Relaxed structures: amorphous SiO2/HfO2 with an oxide layer of 50% Pa and 50% Ti

Each slab has the added oxide between SiO2 below and HfO2 above. Learned potentials melted, quenched and relaxed it. DFT then relaxed only its middle, for up to 12 steps.

A slab (Hf24O114Pa4Si24Ti4), relaxed in r2SCAN:
170
Lattice="10.5 0 0 0 10.5 0 0 0 30" pbc="T T F"
O 2.996 5.014 5.486
O 5.246 6.572 5.827
O 5.366 3.873 5.887
Si 4.455 5.193 6.189
O 7.318 8.254 6.422
O 0.257 4.085 6.451
O 7.016 1.911 6.626
Si 1.819 4.564 6.554
O 10.146 8.079 6.776
Si 5.887 7.631 6.912
O 3.101 0.407 7.007
Si 5.922 2.995 7.147
O 2.465 3.141 7.075
O 1.563 6.036 7.217
O 4.772 8.794 7.165
Si 8.675 8.676 7.259
O 8.685 10.321 7.308
O 2.119 8.527 7.593
Si 8.118 1.306 7.66
Si 0.922 7.451 7.656
Si 3.418 9.474 7.74
Si 3.167 1.871 7.755
O 9.255 2.443 7.771
O 4.248 5.209 7.847
O 4.739 2.2 7.903
Si 10.026 3.853 7.904
O 6.521 4.073 8.238
O 9.201 5.213 8.305
O 6.17 6.789 8.285
O 8.483 7.932 8.685
Si 5.619 5.339 8.757
O 7.323 1.287 9.075
O 0.644 3.569 9.058
O 0.328 7.123 9.15
O 2.486 1.594 9.211
Si 9.276 6.598 9.203
O 3.622 9.763 9.343
Si 2.801 0.348 10.225
O 5.367 5.533 10.336
Si 7.435 0.723 10.582
O 8.615 6.236 10.603
Si 1.002 3.512 10.668
O 8.988 0.373 10.849
O 1.455 10.349 10.951
O 6.656 9.873 11.128
O 2.585 3.389 11.156
O 0.498 4.932 11.29
O 3.786 0.977 11.353
O 0.202 2.345 11.45
O 6.851 1.854 11.559
Si 5.818 5.592 11.879
Si 3.346 2.313 12.142
O 6.703 4.295 12.115
Si 8.501 6.863 12.064
O 8.622 8.457 12.155
Pa 10.442 0.454 12.362
O 6.934 6.659 12.5
Si 7.327 9.391 12.538
Si 6.316 2.846 12.662
O 4.701 2.899 12.783
Si 0.418 5.423 12.838
O 4.614 5.962 12.857
O 9.486 6.154 13.077
O 1.618 6.446 13.11
O 2.333 1.918 13.337
O 8.01 0.019 13.482
O 0.738 9.345 13.488
O 6.28 8.746 13.648
O 0.396 4.194 13.88
O 7.035 2.677 14.098
Hf 3.226 6.331 14.202
O 10.365 1.39 14.456
Ti 6.504 6.953 14.71
O 5.018 0.505 14.961
O 2.827 4.659 15.009
O 6.83 5.184 15.004
Si 1.236 8.878 14.964
Pa 1.516 3.023 15.115
O 2.72 8.171 15.059
Hf 6.766 10.133 15.248
Si 7.112 3.61 15.428
O 4.887 6.995 15.533
O 0.126 7.855 15.567
O 7.716 7.957 15.645
O 1.447 10.316 15.763
O 8.206 0.71 16.097
O 8.629 3.701 16.078
Ti 10.003 0.752 16.197
O 3.047 2.192 16.308
O 6.162 2.951 16.549
Pa 3.674 0.285 16.552
O 0.36 2.223 16.918
Ti 9.311 7.897 16.917
O 5.661 9.525 16.889
Ti 3.707 7.538 17.076
O 9.604 5.939 17.158
O 9.954 9.593 17.2
Si 8.85 4.533 17.439
O 2.395 6.483 17.357
O 2.809 9.03 17.614
O 7.892 8.067 18.347
O 7.556 4.436 18.398
O 4.614 0.795 18.547
O 9.935 4.038 18.609
O 1.993 4.065 18.609
O 4.82 7.634 18.595
O 2.058 0.752 18.668
Pa 6.065 2.604 18.706
O 4.686 4.085 18.696
Hf 0.918 5.766 18.727
O 10.485 7.703 18.692
O 7.183 0.646 18.768
Hf 6.305 9.295 18.903
O 10.044 0.754 18.969
Hf 0.826 9.594 18.996
Hf 0.884 2.401 19.098
O 2.376 6.127 20.066
Hf 3.504 4.285 20.241
Hf 8.86 7.675 20.223
Hf 3.492 0.707 20.255
Hf 8.61 0.733 20.315
O 7.63 2.587 20.337
Hf 3.745 7.626 20.334
O 2.423 9.285 20.274
Hf 8.674 4.367 20.359
O 2.404 2.444 20.515
O 7.739 6.081 20.524
O 7.671 9.366 20.503
O 10.275 5.827 20.564
O 4.987 9.418 20.61
O 4.922 2.378 20.672
O 10.223 9.398 20.709
O 10.17 2.55 20.758
O 4.764 5.892 20.821
O 3.793 0.696 22.383
O 9.044 0.696 22.372
O 3.794 4.174 22.381
O 9.045 4.173 22.373
O 3.807 7.684 22.378
O 9.058 7.684 22.368
O 1.074 0.686 22.578
O 6.322 0.686 22.577
O 1.075 4.179 22.579
O 6.323 4.179 22.577
O 1.085 7.683 22.569
O 6.333 7.684 22.565
Hf 5.206 2.433 22.868
Hf 10.458 2.432 22.862
Hf 5.218 5.932 22.859
Hf 10.471 5.931 22.855
Hf 5.218 9.434 22.861
Hf 10.47 9.433 22.853
Hf 2.548 0.684 23.969
Hf 7.801 0.685 23.96
Hf 2.55 4.179 23.968
Hf 7.801 4.179 23.961
Hf 2.556 7.681 23.962
Hf 7.808 7.682 23.953
O 3.844 2.435 24.35
O 9.095 2.434 24.341
O 3.852 5.932 24.332
O 9.103 5.931 24.323
O 3.852 9.435 24.333
O 9.103 9.436 24.322
O 1.4 2.432 24.391
O 6.653 2.434 24.39
O 1.411 5.936 24.386
O 6.663 5.937 24.382
O 1.41 9.429 24.384
O 6.664 9.431 24.383

A slab (Hf24O114Pa4Si24Ti4), relaxed in r2SCAN:
170
Lattice="10.5 0 0 0 10.5 0 0 0 30" pbc="T T F"
O 10.183 8.895 5.442
O 0.717 1.18 5.665
O 9.416 6.224 5.713
O 10.373 3.712 5.791
O 7.665 4.291 6.063
Si 0.645 10.102 6.137
O 4.187 0.811 6.16
O 5.076 3.48 6.205
Si 9.2 7.764 6.208
O 2.51 2.918 6.342
O 7.568 8.087 6.262
O 2.205 9.547 6.293
Si 9.216 4.729 6.367
Si 0.905 2.618 6.468
O 4.89 8.663 6.615
Si 3.995 2.358 6.734
Si 6.223 4.49 6.811
O 5.842 6.102 6.772
Si 3.746 9.859 6.834
Si 6.169 7.696 7.071
O 10.27 10.38 7.471
O 9.73 7.758 7.743
O 9.373 4.705 7.997
O 0.59 2.769 8.088
O 6.368 3.982 8.339
O 4.166 2.169 8.354
Si 9.988 9.17 8.484
O 3.679 10.112 8.454
O 6.127 0.39 8.636
O 6.428 7.874 8.694
Si 10.389 3.931 9.01
Si 4.596 0.791 9.117
O 0.977 9.071 9.105
O 8.571 9.499 9.162
O 2.415 6.782 9.471
O 1.236 4.565 9.628
O 4.025 4.667 9.551
Si 5.622 4.398 9.712
Si 7.369 10.491 9.681
Si 2.603 5.276 10.061
Si 1.471 7.922 10.146
O 9.393 3.618 10.235
O 6.4 5.706 10.23
Si 6.456 7.308 10.244
O 8.144 1.281 10.266
O 4.42 0.875 10.703
O 6.146 3.254 10.73
O 0.07 7.223 10.652
Ti 7.931 2.897 10.996
O 7.879 7.626 11.009
O 5.044 7.703 10.972
O 6.574 9.951 11.016
O 2.45 8.561 11.273
O 2.679 5.231 11.676
Si 9.319 7.253 11.705
Si 5.356 0.176 11.842
Si 3.882 8.223 11.985
O 9.072 5.779 12.335
O 4.477 9.578 12.641
O 8.183 3.285 12.766
O 9.869 8.35 12.771
O 5.848 1.247 12.935
Si 2.628 5.834 13.169
O 3.545 7.176 13.169
Si 8.529 4.719 13.427
O 1.101 6.052 13.63
O 0.912 10.317 13.97
O 3.273 1.635 14.08
Si 10.287 9.135 14.124
O 3.306 4.807 14.239
O 7.179 5.289 14.168
O 8.897 9.862 14.527
O 9.67 4.455 14.572
Pa 5.215 1.856 14.884
O 8.911 6.994 14.981
O 6.135 7.613 15.098
Ti 0.157 6.241 15.212
Si 7.382 6.572 15.179
O 0.519 8.18 15.278
Pa 1.842 1.031 15.447
O 7.136 1.197 15.408
Si 8.513 0.372 15.71
O 9.791 1.417 15.862
O 1.487 3.166 15.966
Ti 2.988 4.537 15.99
O 4.311 3.261 16.109
O 1.886 6.386 16.152
O 4.012 0.61 16.34
Hf 9.768 3.41 16.354
O 7.846 3.646 16.784
O 7.171 6.219 16.775
O 1.272 10.11 16.849
O 10.425 5.262 16.872
Hf 5.27 7.365 16.89
O 3.601 8.46 16.889
O 4.188 5.63 16.988
O 8.198 10.012 17.022
Ti 1.615 8.068 17.053
O 0.106 8.226 18.161
O 5.899 8.957 18.256
O 9.788 3.43 18.462
Pa 7.572 4.85 18.473
Pa 4.078 10.285 18.45
O 5.906 1.088 18.632
O 2.406 3.915 18.597
O 2.272 1.13 18.682
O 5.68 3.828 18.714
O 5.712 6.438 18.791
O 2.304 6.466 18.77
O 2.338 9.07 18.819
Hf 7.532 10.38 18.822
O 9.395 0.769 18.899
Hf 0.667 5.036 18.977
O 9.326 6.018 18.995
Hf 0.657 10.246 19.003
Hf 4.047 5.079 19.086
O 7.818 8.79 20.015
Hf 9.454 2.341 20.238
Hf 5.819 2.416 20.249
Hf 2.38 2.476 20.242
O 7.715 3.484 20.195
Hf 9.468 7.55 20.265
Hf 2.395 7.731 20.337
Hf 5.982 7.729 20.28
O 4.255 8.852 20.281
O 0.643 3.618 20.5
O 4.128 1.082 20.582
O 4.073 3.611 20.562
O 0.528 8.899 20.566
O 7.55 1.029 20.686
O 0.688 1.068 20.703
O 0.68 6.31 20.713
O 4.07 6.338 20.737
O 7.555 6.372 20.747
O 2.371 2.21 22.371
O 5.87 2.207 22.372
O 9.377 2.212 22.373
O 2.37 7.459 22.37
O 5.874 7.456 22.367
O 9.382 7.462 22.37
O 2.368 4.932 22.568
O 5.87 4.93 22.564
O 9.371 4.933 22.564
O 2.372 10.182 22.571
O 5.871 10.18 22.565
O 9.373 10.182 22.57
Hf 4.119 6.044 22.85
Hf 0.622 0.797 22.857
Hf 4.121 0.796 22.856
Hf 7.621 0.794 22.857
Hf 0.62 6.049 22.854
Hf 7.62 6.045 22.852
Hf 2.367 3.459 23.956
Hf 5.868 3.458 23.956
Hf 9.371 3.461 23.957
Hf 2.372 8.708 23.956
Hf 5.871 8.706 23.954
Hf 9.374 8.71 23.958
O 0.621 2.168 24.329
O 4.119 2.163 24.329
O 7.617 2.163 24.328
O 0.621 7.416 24.33
O 4.122 7.411 24.323
O 7.622 7.413 24.323
O 0.617 4.61 24.383
O 4.119 4.604 24.378
O 7.619 4.605 24.379
O 0.623 9.858 24.387
O 4.123 9.853 24.381
O 7.619 9.854 24.382

A slab (Hf24O114Pa4Si24Ti4), relaxed in r2SCAN:
170
Lattice="10.5 0 0 0 10.5 0 0 0 30" pbc="T T F"
O 1.71 0.561 5.489
O 2.025 3.406 5.617
O 8.828 3.955 5.928
O 2.77 6.049 5.879
O 9.518 6.581 5.869
O 4.935 7.755 5.992
O 2.35 8.626 5.997
O 10.242 9.147 5.963
Si 1.447 2 6.21
O 10.325 1.927 6.333
Si 1.227 9.735 6.333
O 7.623 1.511 6.438
Si 3.375 7.465 6.448
O 7.717 8.217 6.544
Si 2.111 4.739 6.593
Si 8.882 2.516 6.705
Si 9.522 5.212 6.712
Si 9.323 7.994 6.652
Si 6.15 8.318 6.964
O 0.576 4.932 7.091
O 5.924 9.937 7.056
Si 6.875 0.625 7.604
O 2.175 1.933 7.668
O 3.033 4.495 7.889
O 1.116 10.161 7.922
O 8.635 5.38 8.079
O 3.365 7.484 8.073
O 9.944 7.774 8.158
O 8.842 2.826 8.303
O 5.944 7.46 8.344
O 8.086 10.448 8.449
O 5.98 1.523 8.596
Si 1.67 0.915 8.82
Si 8.258 4.146 9.055
Si 4.543 7.228 9.162
O 6.67 3.954 9.278
Si 3.38 4.37 9.445
O 2.845 0.242 9.717
Si 5.812 2.68 9.724
O 4.27 3.061 9.734
O 4.248 5.709 9.724
O 0.754 1.79 9.821
Si 9.968 8.004 9.773
Si 8.296 10.334 10.041
O 9.675 9.545 10.16
O 8.685 7.194 10.279
O 2.079 4.079 10.374
O 8.679 4.611 10.564
O 4.654 7.95 10.612
O 6.916 9.652 10.615
O 0.766 7.688 10.717
O 8.51 1.198 10.874
Si 1.398 2.73 11.01
Si 8.199 6.024 11.248
Si 2.985 0.275 11.338
O 6.269 2.349 11.252
O 6.587 6.209 11.371
O 4.548 0.055 11.684
O 2.463 1.757 11.79
O 0.218 3.247 11.942
Si 5.351 7.109 11.857
Si 5.987 9.904 11.923
O 2.123 9.593 12.016
Si 7.524 1.709 12.06
Si 1.093 8.346 12.211
O 4.359 6.167 12.687
O 8.802 6.236 12.71
O 5.856 8.461 12.75
O 6.881 0.412 12.859
O 10.237 8.885 12.958
O 8.364 2.624 13.063
O 1.792 7.235 13.184
Si 9.95 3.022 13.346
O 0.234 1.852 14.113
Ti 3.169 6.381 14.066
O 9.919 4.373 14.2
Ti 8.994 5.976 14.495
Ti 9.764 9.066 14.742
O 4.63 0.019 14.951
O 4.167 7.55 14.951
O 7.415 6.813 15.118
O 2.905 4.966 15.231
O 9.943 7.328 15.326
Pa 5.719 8.933 15.35
O 0.516 9.987 15.474
O 8.168 9.697 15.638
O 2.823 2.146 15.7
Hf 0.899 1.448 15.923
O 8.896 5.102 16.36
O 9.378 1.862 16.497
Ti 2.784 3.901 16.737
Hf 3.932 0.797 16.837
O 0.981 3.421 16.977
O 4.066 9.122 17.05
O 6.043 0.151 17.081
Hf 8.071 6.845 17.14
O 6.413 8.015 17.25
O 2.008 0.287 17.372
Hf 8.12 0.471 17.357
Pa 9.348 3.66 17.753
O 3.854 2.56 17.957
O 3.368 5.12 18.014
O 7.67 2.28 18.321
O 9.414 7.632 18.298
O 9.686 0.026 18.422
O 7.436 5.446 18.43
Hf 2.471 8.986 18.416
O 1.683 7.177 18.605
Hf 5.518 9.145 18.684
O 4.005 0.171 19.052
O 10.404 5.089 19.115
O 10.414 2.481 19.405
O 3.972 7.993 19.412
O 7.027 10.428 19.413
Hf 3.263 6.07 19.729
Hf 0.016 7.429 19.914
O 6.693 7.905 19.934
O 1.228 9.261 19.98
Pa 3.775 2.176 20.116
O 5.639 3.478 20.064
Hf 10.497 0.35 20.16
Hf 7.147 2.188 20.299
O 2.499 3.954 20.283
Hf 7.043 5.523 20.337
O 8.362 3.823 20.526
O 9.408 9.045 20.684
Pa 0.371 4.01 20.77
O 1.771 1.357 20.943
O 5.13 5.97 20.895
O 1.545 6.184 20.987
O 8.871 6.362 21.025
Hf 7.565 9.283 20.995
O 8.72 0.973 21.097
O 5.452 1.146 21.087
O 0.07 2.539 22.663
O 3.576 2.536 22.668
O 7.077 2.543 22.674
O 0.075 7.785 22.659
O 3.585 7.784 22.664
O 7.092 7.791 22.668
O 0.078 0.012 22.853
O 3.583 0.009 22.856
O 7.082 0.013 22.863
O 0.08 5.257 22.86
O 3.582 5.257 22.864
O 7.081 5.263 22.871
Hf 1.829 1.124 23.142
Hf 8.829 1.131 23.148
Hf 1.831 6.37 23.146
Hf 8.834 6.378 23.15
Hf 5.332 1.127 23.154
Hf 5.332 6.375 23.153
Hf 0.081 9.039 24.242
Hf 3.583 9.038 24.246
Hf 0.077 3.787 24.252
Hf 3.577 3.786 24.256
Hf 7.079 3.793 24.26
Hf 7.087 9.04 24.252
O 1.822 2.49 24.617
O 5.324 2.493 24.63
O 8.83 2.498 24.626
O 1.831 7.742 24.612
O 5.337 7.743 24.623
O 8.841 7.747 24.625
O 1.828 4.934 24.68
O 5.326 4.936 24.684
O 8.831 4.941 24.681
O 1.832 10.184 24.667
O 5.332 10.184 24.676
O 8.834 10.191 24.674

A slab (Hf24O114Pa4Si24Ti4), relaxed in r2SCAN:
170
Lattice="10.5 0 0 0 10.5 0 0 0 30" pbc="T T F"
O 8.546 9.016 5.495
O 9.991 1.163 5.692
O 8.214 6.169 5.725
O 1.482 3.083 6.12
O 9.409 3.753 6.138
Si 9.007 10.452 6.247
O 6.736 4.058 6.321
Si 7.879 7.685 6.258
O 2.165 5.665 6.404
O 6.249 7.796 6.414
O 7.59 0.715 6.463
Si 10.462 2.546 6.481
Si 8.198 4.75 6.567
O 4.088 3.887 6.741
O 3.49 7.952 6.707
Si 2.477 4.132 6.888
O 5.176 10.099 6.93
Si 4.969 8.501 7.152
Si 2.273 7.023 7.302
Si 5.566 3.624 7.369
O 0.841 7.789 7.351
Si 6.334 0.602 7.482
O 9.816 9.944 7.572
O 5.664 2.043 7.682
O 8.616 7.689 7.696
O 10.492 2.224 8.064
Si 10.016 8.405 8.072
O 8.33 4.993 8.184
O 2.137 4.033 8.473
O 4.992 8.235 8.741
O 6.987 0.029 8.847
O 5.89 4.426 8.768
O 2.608 6.528 8.827
Si 7.31 4.896 9.448
Si 0.067 1.655 9.552
Si 2.484 5.153 9.596
O 10.319 7.948 9.575
O 1.041 0.372 9.65
O 9.047 1.301 9.912
O 2.711 8.953 9.976
Si 7.882 0.232 10.173
Si 4.297 8.661 10.156
O 3.912 4.944 10.315
O 6.504 5.987 10.428
O 0.634 2.691 10.633
O 8.085 4.046 10.621
O 1.244 5.235 10.62
O 8.48 9.314 10.571
Si 1.708 9.937 10.785
O 4.857 10.04 10.864
Si 9.736 8.403 11.008
Si 5.004 5.879 11.089
O 4.491 7.421 11.192
O 7.148 0.769 11.508
Si 0.899 3.968 11.566
O 0.539 9.186 11.62
O 2.593 0.267 11.863
O 9.115 7.281 11.953
Si 4.188 0.342 12.145
Si 8.459 4.053 12.23
O 2.275 3.764 12.399
O 10.071 4.256 12.418
O 4.499 1.926 12.482
O 4.866 5.217 12.6
Si 7.991 1.067 12.88
O 8.054 2.672 12.963
O 9.402 0.342 13.095
O 7.765 5.232 13.087
Ti 3.857 3.492 13.206
O 4.628 9.986 13.474
O 6.447 8.111 13.643
O 7.042 0.398 14.041
Pa 8.547 6.975 14.015
O 10.466 7.981 13.978
Si 6.062 9.604 14.15
O 1.81 0.245 14.561
O 2.644 2.877 14.685
O 2.807 6.358 14.696
Pa 4.822 6.401 14.73
O 4.644 4.139 14.846
Pa 10.396 9.789 14.808
O 9.853 5.773 15.21
Si 2.416 1.436 15.399
O 8.526 8.843 15.371
O 6.605 6.194 15.599
O 5.992 9.534 15.79
O 3.906 1.071 15.932
O 9.398 0.705 16.01
O 3.789 8.024 16.302
Ti 2.207 6.997 16.439
Ti 7.775 0.051 16.474
Hf 3.33 3.776 16.545
O 1.098 8.41 16.572
O 6.837 1.499 16.734
O 1.653 1.958 16.73
O 8.222 4.319 16.669
Ti 9.905 4.904 16.75
O 1.589 5.03 16.756
O 4.309 5.532 16.868
Hf 4.297 9.901 16.863
Pa 6.409 4.867 17.637
O 5 3.165 17.834
O 9.891 6.157 18.083
O 2.769 10.207 18.271
O 10.476 3.505 18.409
O 2.116 6.924 18.414
O 5.306 10.401 18.439
O 7.985 10.437 18.372
O 0.215 0.013 18.546
O 2.602 3.491 18.544
O 7.074 6.653 18.625
Hf 6.546 1.528 18.778
Hf 1.211 1.762 18.758
Hf 1.311 8.781 18.805
O 7.496 3.358 18.855
Hf 1.321 5.137 19.007
O 5.15 5.12 19.684
Hf 8.937 6.763 19.924
O 10.092 8.464 19.867
Hf 4 3.471 20.039
O 4.803 8.507 20.049
Hf 9.22 10.436 19.984
Hf 9.099 3.459 20.089
Hf 3.918 10.321 20.055
O 5.046 1.709 20.177
O 10.239 1.74 20.219
Hf 5.849 6.976 20.303
O 2.499 1.572 20.364
O 10.284 5.177 20.358
O 7.781 1.439 20.496
O 2.296 8.986 20.494
O 2.527 4.893 20.568
O 7.746 5.201 20.622
O 7.562 8.252 20.579
O 3.752 3.326 22.166
O 9.003 3.328 22.174
O 3.754 6.825 22.165
O 9.005 6.824 22.172
O 3.754 10.322 22.165
O 9.006 10.325 22.174
O 1.224 3.329 22.362
O 6.477 3.331 22.365
O 1.227 6.829 22.363
O 6.479 6.831 22.366
O 1.226 10.33 22.364
O 6.478 10.332 22.364
Hf 2.34 1.58 22.649
Hf 2.341 5.079 22.65
Hf 2.342 8.579 22.65
Hf 7.592 1.58 22.656
Hf 7.593 5.08 22.658
Hf 7.594 8.58 22.657
Hf 5.005 3.329 23.751
Hf 10.258 3.329 23.756
Hf 5.005 6.829 23.751
Hf 10.258 6.829 23.756
Hf 5.005 10.328 23.75
Hf 10.258 10.329 23.757
O 3.71 1.577 24.12
O 8.962 1.581 24.129
O 3.712 5.081 24.121
O 8.963 5.081 24.132
O 3.712 8.577 24.123
O 8.964 8.576 24.131
O 0.903 1.58 24.177
O 6.152 1.58 24.178
O 0.905 5.078 24.176
O 6.152 5.079 24.179
O 0.904 8.58 24.176
O 6.152 8.582 24.178

A slab (Hf24O114Pa4Si24Ti4), relaxed in r2SCAN:
170
Lattice="10.5 0 0 0 10.5 0 0 0 29" pbc="T T F"
O 1.194 2.421 5.027
O 9.444 0.815 5.386
O 1.853 4.984 5.409
O 3.773 2.955 5.452
O 1.628 7.661 5.504
Si 2.246 3.444 5.744
O 3.962 6.274 5.731
O 5.391 8.342 5.66
O 7.312 9.922 5.685
O 5.031 0.62 5.801
Si 0.433 1.247 5.848
O 1.341 10.381 5.805
O 9.752 8.802 5.975
Si 2.404 6.354 6.099
O 6.418 5.698 6.231
Si 0.856 8.887 6.243
Si 8.786 10.09 6.238
Si 5.823 9.786 6.274
Si 4.861 2.137 6.359
O 6.269 3.005 6.371
Si 5.295 6.881 6.374
Si 6.443 4.4 7.224
O 2.088 3.343 7.343
O 0.125 1.775 7.352
O 2.34 6.485 7.728
O 1.108 8.76 7.84
O 4.353 1.982 7.91
O 5.719 9.681 7.903
O 8.699 10.322 7.853
O 5.27 7.155 7.976
O 5.158 4.375 8.219
Si 0.986 2.712 8.332
O 7.704 4.504 8.255
Si 1.553 7.498 8.742
Si 5.941 8.342 8.832
O 0.121 3.906 8.979
Si 4.832 3.012 9.068
O 7.522 8.306 9.081
Si 8.994 4.38 9.269
Si 8.64 9.472 9.261
O 1.58 1.846 9.522
O 0.639 6.46 9.541
O 6.16 2.359 9.783
O 8.779 5.886 9.821
O 9.782 8.5 9.905
O 2.447 8.106 9.985
O 5.197 8.617 10.181
O 3.896 3.518 10.317
O 8.483 0.076 10.429
Si 9.847 6.937 10.361
O 8.434 3.444 10.477
O 3.722 0.677 10.933
Si 7.059 2.823 11.043
Pa 2.032 1.155 11.488
Si 2.407 8.374 11.596
Si 5.33 8.886 11.749
Si 8.908 0.703 11.857
O 10.359 1.372 11.871
Si 4.329 3.789 11.865
O 9.895 6.687 11.938
O 1.382 9.58 11.905
O 5.99 3.712 11.961
O 7.671 1.776 12.138
O 3.808 8.842 12.248
O 6.287 10.058 12.236
O 5.981 7.467 12.28
O 4.158 5.315 12.43
O 2.116 7.002 12.461
O 3.364 2.85 12.767
O 8.84 10.336 13.273
O 8.504 4.743 13.42
Si 3.038 6.095 13.414
Si 9.307 6.215 13.361
Pa 6.253 6.166 13.782
O 8.109 7.209 13.769
O 1.541 1.389 14.037
Hf 6.869 0.218 14.078
O 2.218 4.861 14.067
Ti 0.065 0.241 14.426
O 0.022 6.293 14.4
O 4.065 6.863 14.434
O 5.027 9.823 14.359
Ti 2.365 3.113 14.534
O 6.565 2.083 14.572
O 9.312 1.932 14.713
Ti 7.809 3.409 14.668
O 0.227 8.94 14.77
O 6.374 4.57 14.997
O 3.882 3.045 15.481
Si 0.169 7.459 15.538
O 6.372 7.32 15.785
Pa 4.786 8.769 15.981
O 6.807 10.233 16.081
O 1.245 3.35 16.178
O 0.347 0.512 16.259
O 1.567 7.223 16.309
O 8.422 3.769 16.403
O 9.311 7.218 16.431
O 3.771 0.292 16.518
Hf 9.982 2.359 16.52
Ti 4.475 1.934 16.77
Hf 7.666 7.353 17.472
O 6.064 2.049 17.678
O 3.384 8.592 17.685
O 5.967 8.723 17.938
O 8.556 1.735 17.976
O 6.575 5.538 18.021
O 8.522 9.13 18.013
Pa 2.027 0.134 18.104
O 3.244 2.223 18.066
O 0.683 5.428 18.06
Hf 7.2 0.117 18.238
Hf 1.901 3.793 18.2
O 0.813 8.847 18.244
O 0.638 2.04 18.273
Hf 7.22 3.636 18.284
O 3.379 5.134 18.34
Hf 2.032 7.074 18.305
O 8.81 6.974 19.259
O 8.859 3.773 19.466
Hf 5.029 5.625 19.588
Hf 4.733 8.874 19.623
Hf 9.812 8.883 19.602
O 3.297 10.345 19.582
Hf 9.769 1.772 19.743
Hf 10.032 5.449 19.696
O 3.561 7.173 19.748
O 8.671 0.136 19.916
O 6.089 10.442 19.895
O 0.685 0.192 20.007
O 6.077 3.871 19.95
O 0.995 3.798 20.065
O 0.792 7.139 20.071
O 6.088 7.237 20.112
O 4.915 1.941 21.725
O 10.165 1.942 21.723
O 4.914 5.444 21.724
O 10.164 5.444 21.722
O 4.914 8.941 21.722
O 10.164 8.944 21.722
O 2.193 1.935 21.919
O 7.442 1.936 21.92
O 2.192 5.433 21.919
O 7.443 5.434 21.921
O 2.192 8.935 21.919
O 7.442 8.935 21.918
Hf 1.079 0.185 22.208
Hf 6.329 0.184 22.207
Hf 1.08 3.685 22.207
Hf 6.33 3.686 22.209
Hf 1.08 7.185 22.205
Hf 6.33 7.185 22.207
Hf 3.665 1.934 23.309
Hf 8.916 1.935 23.309
Hf 3.665 5.434 23.308
Hf 8.916 5.435 23.307
Hf 3.666 8.933 23.307
Hf 8.915 8.935 23.308
O 2.52 0.184 23.733
O 4.961 0.186 23.679
O 7.77 0.185 23.732
O 10.211 0.19 23.681
O 2.519 3.683 23.734
O 4.96 3.689 23.68
O 7.77 3.685 23.736
O 10.211 3.69 23.677
O 2.52 7.183 23.731
O 4.961 7.189 23.68
O 7.771 7.185 23.733
O 10.211 7.19 23.678
